Relaxed structures from a DFT study of the reaction Si-O + NH3 → Si-NH2 + H-O of one molecule with one Si-O bond in amorphous SiO2

They can include metastable forms, forms that only their symmetry keeps from distorting, and reference structures, such as a clean host or a free molecule. Many lattices were held, and may come from another functional. Learned potentials proposed many of the starting structures, and made any amorphous part.

A cell of the film after the reaction (3 H, 1 N, 72 O and 36 Si atoms), relaxed in r2SCAN+rVV10:
112
Lattice="11.7281 0.0129 -0.0083 0.0129 11.4017 0.174 -0.0083 0.174 11.5722" pbc="T T T"
O 9.909 1.292 0.03
Si 10.696 2.713 0.046
O 2.375 0.623 0.142
O 5.825 3.92 0.107
Si 3.377 1.892 0.164
O 3.705 5.438 0.296
Si 11.381 8.802 0.255
Si 5.314 5.431 0.467
O 0.71 10.004 0.459
O 9.741 3.875 0.683
O 8.667 6.335 0.827
O 8.043 10.996 1.004
O 0.242 2.841 1.058
O 3.198 9.546 1.1
O 5.816 9.543 1.41
O 10.69 8.081 1.549
O 3.742 2.463 1.644
Si 9.242 7.393 1.92
Si 7.307 9.908 1.94
O 5.468 5.819 2.045
O 8.158 8.561 2.114
Si 4.399 9.882 2.127
O 4.251 11.436 2.447
Si 0.248 3.56 2.532
Si 4.5 1.526 2.733
O 11.668 5.187 2.744
O 6.11 1.717 2.846
O 1.729 3.342 3.069
O 8.692 1.318 3.331
O 9.461 6.531 3.278
O 10.854 2.768 3.352
O 7.123 10.625 3.386
Si 7.199 0.778 3.626
Si 5.015 5.647 3.609
O 4.331 9.202 3.571
O 4.042 4.38 3.841
Si 10.86 5.99 3.91
O 8.422 3.808 3.994
O 3.735 1.859 4.118
Si 9.453 2.548 4.066
Si 2.912 3.264 4.146
O 4.189 6.834 4.332
O 6.433 5.552 4.391
O 11.444 7.342 4.64
Si 4.042 8.339 4.887
Si 7.435 4.512 5.074
O 6.88 0.841 5.205
O 10.679 4.935 5.152
O 2.566 8.73 5.441
O 2.132 3.302 5.548
O 9.731 2.202 5.622
O 6.502 3.399 5.777
O 9.478 8.845 5.899
Si 10.85 7.97 6.032
O 5.044 8.603 6.138
O 8.331 5.233 6.228
Si 6.618 1.911 6.384
Si 9.924 5.252 6.566
O 0.288 8.834 6.731
O 9.296 11.222 6.772
Si 1.89 8.984 6.894
Si 9.342 1.375 6.959
O 2.021 5.43 6.976
O 10.379 6.74 6.99
O 5.235 1.535 7.074
Si 2.131 3.811 7.056
Si 8.759 9.74 7.053
O 7.142 9.651 7.171
O 7.862 1.85 7.428
Si 5.63 9.155 7.542
O 2.234 10.425 7.56
O 3.529 3.437 7.745
O 10.26 4.262 7.78
O 0.923 3.182 7.927
H 7.425 6.382 7.889
O 2.502 7.853 7.906
O 10.458 1.683 8.084
O 4.732 10.32 8.22
Si 4.432 2.231 8.282
Si 2.062 6.357 8.299
Si 11.143 3.098 8.485
O 9.323 9.276 8.508
H 8.738 6.901 8.748
O 5.611 8.029 8.72
Si 3.287 10.851 8.739
O 3.438 1.051 8.81
N 7.767 6.605 8.82
O 0.568 6.376 8.912
O 5.545 2.915 9.26
O 2.998 5.627 9.403
H 7.917 5.269 9.63
Si 6.701 7.532 9.817
Si 8.861 9.698 9.999
O 11.149 3.223 10.094
O 2.71 10.254 10.142
O 8.504 11.285 10.064
O 8.135 4.657 10.406
O 7.584 8.772 10.433
Si 0.19 6.383 10.477
O 10.37 6.044 10.594
Si 5.979 2.719 10.819
O 2.826 3.313 10.838
Si 2.67 4.933 10.845
O 7.401 2.007 11.046
O 5.995 6.692 11.024
O 0.503 7.853 11.047
O 10.111 9.477 10.969
Si 8.453 0.809 11.239
O 1.15 5.326 11.248
O 4.857 1.606 11.26
Si 9.176 5.316 11.424
Si 2.243 10.587 11.669

A cell of the film with the gas or its products, at a minimum along the reaction's path (3 H, 1 N, 72 O and 36 Si atoms), relaxed in r2SCAN+rVV10:
112
Lattice="11.5768 0.2785 -0.1733 0.2785 11.6497 -0.3982 -0.1733 -0.3982 12.0152" pbc="T T T"
O 2.891 7.369 -0.185
O 5.164 8.834 -0.066
Si 1.303 7 -0.019
Si 5.217 3.216 0.129
O 0.316 8.299 0.125
Si 11.161 0.382 0.26
Si 0.369 3.045 0.571
H 8.239 4.178 0.636
Si 3.824 8.362 0.719
O 2.891 9.704 0.783
O 10.894 10.874 0.844
O 11.433 1.853 0.869
O 4.233 4.227 0.948
O 11.02 4.472 0.999
O 9.403 8.562 0.973
Si 10.885 9.266 1.031
O 1.882 3.167 1.098
O 5.763 2.121 1.221
H 8.86 2.828 1.342
O 1.263 6.264 1.382
N 8.587 3.797 1.516
Si 3.07 3.744 2.01
O 7.063 7.547 1.964
O 9.227 6.157 2.124
O 4.375 7.736 2.121
Si 8.673 7.655 2.137
H 7.79 3.756 2.154
Si 10.255 4.918 2.355
O 11.328 9.103 2.585
Si 5.169 1.821 2.73
O 3.733 2.546 2.872
Si 5.8 7.914 2.922
Si 1.35 5.963 2.95
O 4.921 0.269 3.115
O 2.552 4.858 3.052
O 11.465 5.759 3.203
O 5.982 9.478 3.252
O 10.219 3.693 3.421
O 9.012 8.355 3.576
O 6.251 2.532 3.703
O 1.796 7.271 3.79
Si 10.378 9.162 3.909
Si 5.482 10.845 3.91
O 5.872 7.011 4.273
O 9.975 10.672 4.297
O 9.36 1.637 4.66
Si 9.6 3.238 4.796
O 6.656 11.514 4.772
O 4.281 10.462 4.917
O 8.121 3.918 4.953
Si 6.615 3.331 5.06
O 11.264 8.483 5.07
Si 1.277 7.892 5.189
O 5.59 4.563 5.262
O 2.056 9.27 5.504
Si 9.599 0.342 5.588
Si 5.655 6.147 5.633
O 10.59 3.65 6.021
Si 3.212 10.216 6.1
O 6.554 2.276 6.289
O 4.263 6.666 6.274
O 1.576 6.757 6.288
O 10.945 0.59 6.441
Si 6.808 0.687 6.472
O 8.37 0.294 6.662
O 6.843 6.281 6.743
O 2.396 0.036 6.888
Si 2.898 6.365 7.104
O 2.847 4.803 7.422
O 3.759 9.538 7.481
Si 10.264 3.911 7.595
O 9.024 4.922 7.556
O 5.945 0.227 7.76
O 3.266 2.335 7.905
Si 10.926 1.134 7.969
Si 7.852 5.925 7.966
Si 2.377 1.013 8.16
O 9.94 2.419 8.186
O 7.149 9.612 8.375
O 10.712 11.52 8.438
O 0.837 1.369 8.493
O 11.444 4.545 8.504
O 2.838 7.254 8.457
O 8.511 7.325 8.452
Si 3.298 3.798 8.588
Si 6.763 11.152 8.698
Si 3.57 8.646 8.83
O 4.75 4.215 9.143
O 7.147 5.147 9.205
O 5.045 8.237 9.331
Si 8.107 8.646 9.276
O 2.988 0.285 9.452
Si 9.562 11.191 9.515
O 7.855 0.218 9.577
O 9.386 9.571 9.672
O 2.251 3.882 9.805
O 5.665 11.285 9.868
O 2.761 9.349 10.049
Si 0.689 4.178 10.075
Si 5.884 4.787 10.134
O 7.287 8.169 10.601
Si 4.029 0.42 10.663
Si 5.731 7.744 10.704
O 0.604 5.621 10.826
O 5.494 6.155 10.889
O 4.285 1.974 10.991
O 0.15 2.937 10.985
O 9.764 0.234 11.268
O 6.159 3.696 11.332
O 1.039 10.818 11.344
Si 2.516 10.186 11.432
O 3.348 -0.286 11.94

A cell of the film with the gas or its products, at a minimum along the reaction's path (3 H, 1 N, 72 O and 36 Si atoms), relaxed in r2SCAN+rVV10:
112
Lattice="11.5768 0.2785 -0.1733 0.2785 11.6497 -0.3982 -0.1733 -0.3982 12.0152" pbc="T T T"
O 2.882 7.255 -0.09
O 5.218 8.68 -0.1
O 3.595 0.09 0
Si 1.271 6.99 0.007
O 0.341 8.329 0.112
Si 11.301 0.377 0.18
Si 5.599 3.204 0.247
Si 0.416 3.074 0.55
Si 3.88 8.268 0.715
O 2.99 9.632 0.789
O 10.947 10.93 0.787
O 4.465 4.212 0.934
O 0.111 1.538 0.966
O 1.918 3.432 0.993
H 7.961 3.77 1.05
O 9.42 8.653 0.959
Si 10.918 9.332 1.003
O 10.922 4.289 1.129
O 5.782 1.859 1.258
H 7.008 5.091 1.256
N 7.038 4.074 1.368
O 1.069 6.284 1.433
Si 3.215 3.792 1.878
O 9.492 6.238 2.017
O 7.162 7.434 1.982
O 4.451 7.642 2.105
Si 8.768 7.679 2.106
H 6.975 3.848 2.363
Si 10.502 5.064 2.471
O 11.355 9.175 2.562
Si 5.095 1.717 2.72
O 3.665 2.49 2.737
O 2.81 4.992 2.904
Si 1.535 5.987 2.945
Si 5.865 7.846 2.906
O 4.827 0.203 3.221
O 6.032 9.417 3.205
O 9.705 4.008 3.366
O 0.188 5.285 3.537
O 9.08 8.344 3.562
O 6.107 2.518 3.731
O 1.867 7.332 3.769
Si 10.414 9.214 3.891
Si 5.509 10.747 3.936
O 5.891 6.947 4.251
O 9.947 10.701 4.286
O 9.482 1.685 4.47
Si 9.472 3.283 4.766
O 6.713 11.387 4.781
O 11.316 8.524 5.032
O 4.352 10.316 4.97
Si 6.43 3.245 5.137
O 7.971 3.723 5.193
Si 1.323 7.907 5.192
O 5.497 4.547 5.32
Si 9.618 0.435 5.49
Si 5.651 6.134 5.636
O 2.109 9.243 5.618
O 10.572 3.701 5.897
O 1.58 6.71 6.233
Si 3.311 10.155 6.186
O 10.971 0.648 6.346
O 6.228 2.158 6.309
O 4.272 6.676 6.29
Si 6.764 0.64 6.465
O 8.379 0.516 6.554
O 6.904 6.312 6.654
O 2.526 -0.021 6.982
Si 2.89 6.345 7.089
O 2.809 4.784 7.398
Si 10.321 3.945 7.503
O 9.117 4.992 7.483
O 3.904 9.483 7.544
O 5.993 0.113 7.775
Si 10.947 1.127 7.896
O 3.256 2.329 7.919
Si 7.907 5.953 7.882
O 10.009 2.452 8.095
Si 2.429 0.982 8.237
O 10.657 11.493 8.292
O 11.503 4.557 8.437
O 2.811 7.249 8.431
O 8.563 7.338 8.416
O 0.86 1.278 8.503
O 7.168 9.572 8.451
Si 3.289 3.799 8.577
Si 6.789 11.115 8.755
Si 3.679 8.549 8.853
O 4.74 4.271 9.062
O 7.163 5.136 9.051
O 5.121 7.986 9.312
Si 8.162 8.616 9.307
Si 9.612 11.184 9.479
O 7.884 0.196 9.61
O 3.036 0.36 9.579
O 9.432 9.566 9.7
O 2.251 3.891 9.809
O 5.691 11.254 9.912
Si 0.689 4.205 10.046
Si 5.967 4.676 10.022
O 2.943 9.281 10.091
O 7.367 8.069 10.621
Si 5.827 7.573 10.705
Si 4.117 0.473 10.778
O 0.586 5.639 10.824
O 5.665 5.983 10.946
O 0.083 3.016 10.982
O 6.342 3.484 11.029
O 4.448 1.982 11.145
O 9.943 0.275 11.156
O 1.142 10.702 11.297
Si 2.641 10.137 11.446

A cell of the film with the gas or its products, at a minimum along the reaction's path (3 H, 1 N, 72 O and 36 Si atoms), relaxed in r2SCAN+rVV10:
112
Lattice="11.5768 0.2785 -0.1733 0.2785 11.6497 -0.3982 -0.1733 -0.3982 12.0152" pbc="T T T"
O 5.037 8.675 -0.217
Si 5.348 3.074 0.015
Si 1.113 7.025 0.037
O 2.742 7.228 0.003
Si 11.31 0.356 0.224
O 0.236 8.391 0.213
Si 0.375 3.136 0.473
O 0.143 1.575 0.724
O 4.38 4.163 0.746
O 9.282 6.886 0.722
Si 3.752 8.304 0.693
O 2.829 9.647 0.676
O 1.88 3.441 0.953
O 9.349 9.375 1.014
H 9.147 6.003 1.119
Si 10.982 9.54 1.149
O 11.438 11.086 1.131
O 5.798 2.004 1.175
O 10.864 4.232 1.157
O 0.878 6.201 1.395
Si 8.631 8.037 1.65
O 7.022 7.822 1.733
Si 3.189 3.813 1.799
O 4.378 7.83 2.117
Si 5.117 1.745 2.656
O 3.71 2.558 2.684
Si 10.599 4.532 2.72
O 11.329 9.133 2.678
O 2.833 5.056 2.767
Si 5.84 7.989 2.843
N 9.104 5.321 2.879
Si 1.459 5.916 2.866
O 4.788 0.212 3.081
H 8.326 4.706 3.083
O 9.05 8.091 3.267
O 10.476 3.09 3.437
O 6.002 9.499 3.37
H 9.046 6.139 3.479
O 0.251 5.081 3.563
O 6.164 2.361 3.715
O 1.774 7.269 3.678
Si 10.293 8.919 3.904
Si 5.299 10.827 3.923
O 6.004 6.943 4.084
O 9.762 10.279 4.58
O 9.333 1.243 4.73
Si 9.664 2.82 4.792
O 8.21 3.563 4.843
O 3.998 10.349 4.756
O 6.305 11.543 4.938
Si 6.643 3.181 5.011
O 11.163 8.101 4.993
O 5.744 4.517 5.116
Si 1.208 7.731 5.128
Si 9.731 11.671 5.368
Si 5.739 6.105 5.457
O 1.841 9.151 5.574
O 10.588 3.379 6.012
Si 3.049 10.121 6.044
O 1.628 6.535 6.114
O 4.313 6.596 6.057
O 6.521 2.252 6.339
Si 6.646 0.656 6.589
O 6.889 6.287 6.595
O 10.768 0.315 6.652
O 8.168 0.117 6.758
O 2.265 -0.056 6.873
Si 2.979 6.248 6.927
O 3.012 4.696 7.281
O 9.002 4.857 7.375
O 3.745 9.459 7.369
Si 10.221 3.828 7.539
Si 7.841 5.859 7.842
O 3.124 2.261 7.912
O 5.873 0.273 7.952
Si 10.815 1.052 8.101
Si 2.278 0.915 8.156
O 9.874 2.384 8.234
O 2.849 7.157 8.262
O 7.145 9.553 8.347
O 11.376 4.576 8.4
O 8.484 7.236 8.406
O 0.75 1.267 8.539
Si 3.263 3.739 8.543
Si 3.588 8.528 8.7
O 10.619 11.563 8.717
Si 6.722 11.054 8.793
O 7.096 5.033 9.019
O 4.719 4.038 9.15
O 5.048 8.052 9.194
Si 8.073 8.546 9.245
O 2.967 0.173 9.396
O 2.168 4.017 9.696
O 9.354 9.441 9.682
Si 9.48 11.067 9.731
O 7.769 0.097 9.812
O 2.798 9.202 9.948
O 5.571 11.036 9.92
Si 0.611 4.336 9.982
Si 5.919 4.632 10.043
Si 3.99 0.293 10.625
Si 5.684 7.588 10.609
O 7.229 8.07 10.558
O 0.498 5.774 10.745
O 5.517 5.994 10.813
O 4.356 1.828 10.916
O 0.026 3.167 10.944
O 0.977 10.646 11.084
O 6.29 3.521 11.194
Si 2.467 10.075 11.294
O 3.506 11.306 11.488
O 9.673 -0.076 11.57

A cell of the film after the reaction (3 H, 1 N, 72 O and 36 Si atoms), relaxed in r2SCAN+rVV10:
112
Lattice="11.5768 0.2785 -0.1733 0.2785 11.6497 -0.3982 -0.1733 -0.3982 12.0152" pbc="T T T"
O 5.03 8.666 -0.218
Si 5.359 3.069 0.013
Si 1.105 7.019 0.039
O 2.735 7.22 0.003
Si 11.316 0.362 0.218
O 0.228 8.386 0.203
Si 0.389 3.133 0.473
O 0.176 1.571 0.737
O 4.4 4.168 0.742
O 9.272 6.878 0.726
Si 3.745 8.297 0.692
O 2.822 9.64 0.674
O 1.894 3.459 0.935
O 9.341 9.37 1.005
H 9.153 6 1.142
Si 10.974 9.537 1.138
O 11.425 11.083 1.116
O 5.803 1.999 1.176
O 10.879 4.225 1.162
O 0.869 6.209 1.405
Si 8.623 8.036 1.647
O 7.015 7.821 1.734
Si 3.202 3.823 1.788
O 4.371 7.826 2.117
Si 5.114 1.746 2.653
O 3.709 2.563 2.673
Si 10.621 4.524 2.727
O 11.326 9.133 2.666
O 2.853 5.071 2.752
Si 5.833 7.988 2.843
N 9.142 5.335 2.902
Si 1.472 5.916 2.866
O 4.781 0.215 3.082
H 8.355 4.739 3.13
O 9.045 8.098 3.264
O 10.474 3.082 3.436
O 5.992 9.5 3.366
H 9.103 6.169 3.481
O 0.286 5.057 3.568
O 6.155 2.365 3.717
O 1.779 7.27 3.682
Si 10.294 8.922 3.896
Si 5.294 10.828 3.923
O 5.998 6.944 4.086
O 9.766 10.283 4.573
O 9.313 1.245 4.727
Si 9.655 2.82 4.789
O 8.203 3.569 4.835
O 3.995 10.352 4.76
O 6.306 11.541 4.935
Si 6.638 3.183 5.011
O 11.162 8.101 4.984
O 5.741 4.519 5.126
Si 1.207 7.729 5.13
Si 9.727 11.673 5.362
Si 5.737 6.109 5.46
O 1.842 9.147 5.581
O 10.579 3.378 6.01
Si 3.049 10.119 6.049
O 1.623 6.53 6.115
O 4.309 6.599 6.059
O 6.523 2.25 6.338
O 10.767 0.326 6.638
Si 6.646 0.654 6.587
O 6.889 6.298 6.596
O 8.167 0.112 6.757
O 2.26 -0.06 6.88
Si 2.976 6.247 6.928
O 3.014 4.696 7.281
O 9.001 4.864 7.372
O 3.75 9.459 7.372
Si 10.214 3.827 7.538
Si 7.84 5.866 7.842
O 5.871 0.27 7.949
O 3.116 2.259 7.913
Si 10.807 1.051 8.092
Si 2.27 0.915 8.16
O 9.866 2.383 8.231
O 2.844 7.159 8.261
O 11.371 4.57 8.401
O 8.485 7.24 8.414
O 7.145 9.554 8.354
O 0.741 1.266 8.54
Si 3.261 3.737 8.543
Si 3.59 8.525 8.701
O 10.605 11.551 8.694
Si 6.717 11.055 8.794
O 7.093 5.034 9.013
O 4.717 4.032 9.15
O 5.048 8.04 9.193
Si 8.072 8.549 9.257
O 2.956 0.177 9.405
O 2.165 4.018 9.695
O 9.347 9.449 9.703
Si 9.476 11.077 9.729
O 7.761 0.103 9.816
O 2.802 9.2 9.949
O 5.564 11.035 9.917
Si 0.606 4.327 9.982
Si 5.921 4.626 10.04
Si 3.985 0.292 10.629
Si 5.682 7.579 10.611
O 7.225 8.067 10.565
O 0.489 5.762 10.752
O 5.519 5.985 10.816
O 4.354 1.826 10.922
O 0.026 3.153 10.941
O 0.976 10.643 11.078
O 6.3 3.509 11.183
Si 2.466 10.071 11.293
O 3.505 11.302 11.493
O 9.684 -0.038 11.554

A cell of the film with the gas or its products, at a minimum along the reaction's path (3 H, 1 N, 72 O and 36 Si atoms), relaxed in r2SCAN+rVV10:
112
Lattice="11.7281 0.0129 -0.0083 0.0129 11.4017 0.174 -0.0083 0.174 11.5722" pbc="T T T"
O 2.279 0.72 0.113
Si 3.379 1.882 0.193
Si 11.393 8.834 0.247
Si 2.151 10.511 0.17
O 0.576 10.144 0.364
O 3.734 5.272 0.468
Si 5.347 5.262 0.561
H 4.111 7.869 0.661
O 8.815 6.446 0.832
O 7.979 11.128 0.95
O 11.396 3.304 1.001
O 5.806 9.65 1.404
O 2.905 9.794 1.373
O 10.798 8.147 1.605
O 3.81 2.426 1.66
N 4.172 7.872 1.679
H 4.996 7.334 1.926
Si 9.311 7.526 1.94
Si 7.291 10.013 1.899
H 3.343 7.398 2.034
O 8.211 8.691 2.031
O 5.602 5.49 2.161
Si 4.342 9.724 2.209
Si 0.069 3.705 2.514
O 4.331 11.364 2.487
Si 4.449 1.44 2.802
O 1.607 3.328 2.793
O 11.619 5.312 2.844
O 6.029 1.753 3.067
O 8.675 1.406 3.282
O 9.441 6.701 3.333
O 10.808 2.881 3.447
O 7.179 10.68 3.371
Si 7.218 0.81 3.666
Si 4.991 5.487 3.7
O 3.87 4.349 3.832
O 4.461 9.335 3.813
Si 2.705 3.232 3.982
Si 10.789 6.083 4.005
O 3.502 1.816 4.075
Si 9.429 2.541 4.16
O 8.349 3.757 4.245
O 4.247 6.832 4.212
O 6.301 5.395 4.619
O 11.494 7.343 4.764
Si 4.142 8.274 4.963
O 10.518 5.008 5.201
O 7.085 0.811 5.272
O 1.844 3.407 5.337
Si 7.359 4.438 5.335
O 2.638 8.585 5.509
O 9.799 2.034 5.646
O 9.567 8.792 5.972
O 6.474 3.294 6.052
Si 10.928 7.925 6.183
O 5.099 8.338 6.277
O 8.236 5.264 6.424
Si 6.731 1.771 6.512
Si 9.841 5.28 6.666
Si 2.136 3.714 6.881
O 0.407 8.719 6.898
O 9.376 11.101 6.925
Si 9.441 1.264 7.021
O 2.293 5.327 6.998
Si 2.018 8.842 6.981
O 10.419 6.706 7.131
Si 8.784 9.629 7.122
O 5.394 1.198 7.165
O 7.163 9.566 7.169
O 3.5 3.025 7.35
O 7.986 1.766 7.539
Si 5.776 8.853 7.657
O 2.395 10.263 7.659
O 0.954 3.198 7.838
O 10.224 4.178 7.762
O 2.713 7.732 7.969
O 10.585 1.612 8.102
Si 4.422 2.007 8.164
Si 2.28 6.229 8.329
Si 11.199 3.075 8.426
O 4.829 9.877 8.514
O 9.261 9.074 8.571
O 6.095 7.595 8.669
O 3.546 0.827 8.837
O 0.774 6.314 8.906
Si 3.415 10.615 8.884
O 5.364 2.908 9.145
O 3.177 5.529 9.488
O 11.246 3.27 10.018
O 7.965 6.136 9.955
Si 8.818 9.584 10.034
O 8.518 11.18 10.018
Si 6.832 7.302 10.089
O 2.772 10.168 10.315
Si 0.328 6.457 10.445
O 10.505 6.165 10.486
O 7.529 8.715 10.534
O 7.336 1.965 10.711
Si 5.903 2.66 10.656
O 2.795 3.288 10.878
Si 2.716 4.894 10.92
O 0.593 7.935 11.034
O 10.049 9.349 11.012
Si 8.394 0.817 11.098
Si 9.078 5.75 11.07
O 4.83 1.582 11.223
O 1.24 5.423 11.299
O 5.853 6.734 11.272
O 9.772 1.603 11.448
Si 10.379 3.104 11.374
O 9.135 4.166 11.382
O 5.933 4.066 11.497

A cell of the film with the gas or its products, at a minimum along the reaction's path (3 H, 1 N, 72 O and 36 Si atoms), relaxed in r2SCAN+rVV10:
112
Lattice="11.7281 0.0129 -0.0083 0.0129 11.4017 0.174 -0.0083 0.174 11.5722" pbc="T T T"
Si 3.422 1.852 0.205
Si 11.489 8.793 0.222
Si 2.357 10.355 0.21
O 2.467 0.559 0.254
O 3.675 5.286 0.316
Si 5.27 5.407 0.488
O 0.808 9.973 0.52
O 8.802 6.439 0.808
O 7.893 11.168 0.918
O 11.387 3.277 0.994
O 3.267 9.513 1.261
H 2.616 7.399 1.426
O 10.876 8.025 1.524
O 5.885 9.476 1.464
O 3.879 2.448 1.648
Si 9.372 7.487 1.904
Si 7.367 9.982 1.887
O 8.377 8.744 2.001
O 5.458 5.71 2.066
H 1.743 6.18 2.062
Si 4.508 9.841 2.245
N 2.372 6.942 2.3
Si 0.093 3.646 2.502
O 4.39 11.412 2.513
O 1.644 3.293 2.73
Si 4.534 1.515 2.807
O 11.623 5.248 2.846
H 1.817 7.61 2.837
O 6.121 1.756 3.043
O 8.75 1.324 3.328
O 9.48 6.679 3.306
O 7.19 10.654 3.353
O 10.885 2.792 3.458
Si 4.948 5.571 3.614
Si 7.27 0.777 3.674
O 4.482 9.183 3.7
O 3.872 4.381 3.762
Si 2.736 3.257 3.935
Si 10.81 6.047 4
O 3.575 1.858 4.067
O 8.415 3.734 4.14
Si 9.484 2.514 4.155
O 6.349 5.324 4.386
O 4.323 6.778 4.471
O 11.516 7.317 4.749
Si 4.167 8.276 4.986
Si 7.374 4.422 5.186
O 10.544 4.978 5.199
O 7.064 0.763 5.27
O 1.84 3.376 5.273
O 2.669 8.657 5.495
O 9.8 2.097 5.677
O 6.507 3.279 5.933
O 9.623 8.833 5.961
Si 10.951 7.915 6.165
O 8.217 5.259 6.301
O 5.139 8.526 6.262
Si 6.719 1.779 6.473
Si 9.805 5.277 6.631
Si 2.098 3.72 6.815
O 2.244 5.335 6.877
O 0.441 8.687 6.889
O 9.444 11.144 6.897
Si 9.432 1.298 7.03
Si 2.051 8.837 6.98
O 5.366 1.262 7.138
O 10.372 6.71 7.089
Si 8.869 9.673 7.127
O 7.252 9.641 7.183
O 3.448 3.043 7.34
O 7.956 1.76 7.521
Si 5.845 8.959 7.646
O 2.432 10.249 7.674
O 0.894 3.236 7.767
O 10.154 4.205 7.772
O 2.738 7.69 7.932
O 10.549 1.647 8.134
Si 4.402 2.057 8.156
Si 2.249 6.188 8.24
Si 11.165 3.116 8.412
O 4.907 9.978 8.512
O 6.16 7.692 8.633
O 9.373 9.139 8.579
O 3.546 0.861 8.842
O 0.735 6.292 8.8
Si 3.463 10.644 8.873
O 5.338 2.976 9.127
O 3.093 5.377 9.364
O 7.921 6.136 9.94
O 11.247 3.296 10.006
Si 8.917 9.634 10.045
O 8.517 11.212 10.011
Si 6.852 7.365 10.067
Si 0.294 6.442 10.338
O 2.85 10.135 10.289
O 10.461 6.203 10.419
O 7.656 8.719 10.538
Si 5.912 2.768 10.638
O 7.343 2.044 10.679
Si 2.652 4.824 10.836
O 2.71 3.206 10.911
O 0.598 7.928 10.881
Si 9.053 5.756 11.033
O 10.173 9.516 11.035
Si 8.361 0.86 11.076
O 4.88 1.641 11.202
O 1.177 5.384 11.195
O 5.8 6.853 11.192
O 9.754 1.614 11.445
Si 10.373 3.111 11.357
O 9.139 4.179 11.359
O 5.916 4.179 11.471

A cell of the film with the gas or its products, at a minimum along the reaction's path (3 H, 1 N, 72 O and 36 Si atoms), relaxed in r2SCAN+rVV10:
112
Lattice="11.7281 0.0129 -0.0083 0.0129 11.4017 0.174 -0.0083 0.174 11.5722" pbc="T T T"
Si 11.34 8.751 0.14
O 2.256 0.604 0.199
Si 3.315 1.81 0.202
O 0.462 10.107 0.226
Si 2.054 10.407 0.244
O 3.654 5.205 0.498
Si 5.268 5.253 0.543
O 6.562 10.231 0.642
H 5.827 9.571 0.724
O 8.752 6.413 0.824
O 11.433 3.322 1.014
H 4.33 7.974 0.957
O 8.74 11.233 1.188
O 10.851 8.022 1.521
N 4.843 8.551 1.616
O 2.541 9.659 1.602
O 3.75 2.348 1.67
Si 7.692 10.152 1.78
Si 9.353 7.465 1.909
O 8.309 8.681 2.042
O 5.531 5.599 2.115
H 5.571 8.001 2.058
O 4.377 11.261 2.379
Si 3.922 9.715 2.455
Si 0.073 3.676 2.553
Si 4.465 1.362 2.747
O 1.585 3.217 2.851
O 11.682 5.275 2.945
O 6.038 1.677 2.958
O 7.17 10.643 3.242
O 9.484 6.659 3.308
O 8.655 1.365 3.371
O 10.749 2.876 3.438
Si 7.193 0.747 3.64
Si 4.909 5.543 3.635
O 3.854 4.334 3.766
Si 2.757 3.159 3.97
O 3.985 9.444 4.037
O 3.568 1.735 4.05
Si 10.797 6.06 4.058
Si 9.376 2.568 4.176
O 8.275 3.769 4.181
O 4.15 6.877 4.168
O 6.214 5.421 4.572
O 11.452 7.32 4.863
Si 3.919 8.206 5.068
O 6.928 0.714 5.229
O 10.441 4.991 5.238
Si 7.248 4.415 5.262
O 1.987 3.288 5.374
O 9.725 2.126 5.689
O 2.443 8.37 5.709
O 6.345 3.233 5.904
O 9.534 8.848 5.961
Si 10.832 7.913 6.255
O 4.981 8.317 6.285
Si 6.599 1.731 6.439
O 8.107 5.19 6.401
Si 9.705 5.263 6.674
Si 2.15 3.641 6.919
O 9.259 11.165 6.889
Si 9.33 1.322 7.037
O 2.334 5.258 7.001
O 5.274 1.169 7.126
O 0.281 8.652 7.087
O 7.097 9.518 7.136
Si 8.717 9.673 7.096
O 10.211 6.712 7.153
Si 1.894 8.739 7.183
O 7.84 1.785 7.484
O 3.431 2.972 7.603
Si 5.728 8.781 7.646
O 0.838 3.163 7.707
O 10.108 4.198 7.794
O 2.332 10.154 7.84
O 10.438 1.666 8.163
O 2.626 7.647 8.158
Si 4.422 1.913 8.274
Si 11.133 3.116 8.406
Si 2.241 6.104 8.365
O 9.222 9.159 8.543
O 6.052 7.464 8.568
O 4.815 9.773 8.575
O 3.574 0.709 8.949
O 0.697 6.117 8.858
Si 3.42 10.5 9.015
O 5.48 2.735 9.212
O 3.117 5.391 9.523
O 7.89 6.025 9.945
O 11.34 3.422 9.974
Si 6.76 7.197 10.009
Si 8.728 9.551 10.023
O 8.46 11.148 10.132
Si 0.266 6.403 10.384
O 7.458 8.611 10.402
O 10.43 6.196 10.459
O 2.856 10.052 10.49
Si 5.93 2.57 10.774
O 2.663 3.209 10.937
O 0.556 7.92 10.859
O 7.351 1.876 11.034
Si 2.624 4.823 10.968
O 9.932 9.204 11.003
Si 9.027 5.724 11.058
Si 8.57 0.818 11.186
O 9.943 1.667 11.195
O 5.744 6.678 11.178
O 4.775 1.538 11.262
Si 10.475 3.172 11.323
O 1.167 5.425 11.315
O 9.171 4.153 11.385
O 5.877 4.023 11.547
